Relaxed structures from a DFT study of cleavage through a sheet of Se on Co sites in the (0001) plane of Co (P63/mmc); 4.78 Se per nm² or 1 per 4 primitive cells of the plane, neutral cell, cut between atomic planes 1.98 Å apart

They can include metastable forms, forms that only their symmetry keeps from distorting, and reference structures, such as a clean host or a free molecule. Many lattices were held, and may come from another functional. Learned potentials proposed many of the starting structures, and made any amorphous part.

A slab (31 Co and 1 Se atoms, net moment 49.8 μB), relaxed in PBEsol with the first 8 atoms held:
32
Lattice="4.9146 0 0 2.4573 4.2562 0 0 0 26.4" pbc="T T F"
Co 1.229 0.709 12.203
Co 3.687 0.709 12.203
Co 2.458 2.837 12.203
Co 4.915 2.837 12.203
Co 2.458 1.419 14.188
Co 4.915 1.419 14.188
Co 3.687 3.547 14.188
Co 6.144 3.547 14.188
Co 2.459 1.419 6.29
Co 4.915 1.418 6.29
Co 3.687 3.547 6.291
Co 6.143 3.547 6.29
Co 1.23 0.709 8.22
Co 3.687 0.709 8.222
Co 2.458 2.837 8.22
Co 4.915 2.837 8.22
Co 2.459 1.418 10.234
Co 4.914 1.418 10.234
Co 3.687 3.547 10.233
Co 6.144 3.548 10.234
Co 3.687 0.709 16.146
Co 1.241 0.716 16.175
Co 2.446 2.844 16.175
Co 4.916 2.823 16.175
Co 4.926 1.361 18.153
Co 2.503 1.456 18.153
Co 3.687 3.547 18.153
Co 6.089 3.567 18.153
Co 1.52 0.711 20.089
Co 4.771 2.585 20.089
Co 2.311 3.088 20.089
Se 3.687 0.709 20.986

A periodic cell of the crystal with a sheet of the guest (Co31Se, net moment 47.6 μB), relaxed in PBEsol with its height free:
{"group": "P-6m2", "cell": {"a": 4.915, "c": 15.978}, "sites": [["Co", "1c", "1/3", "2/3", 0], ["Co", "2h", "1/3", "2/3", 0.2485], ["Co", "2i", "2/3", "1/3", 0.1243], ["Co", "2i", "2/3", "1/3", 0.3739], ["Co", "3j", 0.3332, 0.1666, 0], ["Co", "3k", 0.335, 0.1675, 0.5], ["Co", "6n", 0.165, 0.3301, 0.3709], ["Co", "6n", 0.1665, 0.3331, 0.124], ["Co", "6n", 0.3331, 0.1665, 0.2486], ["Se", "1d", "1/3", "2/3", 0.5]]}
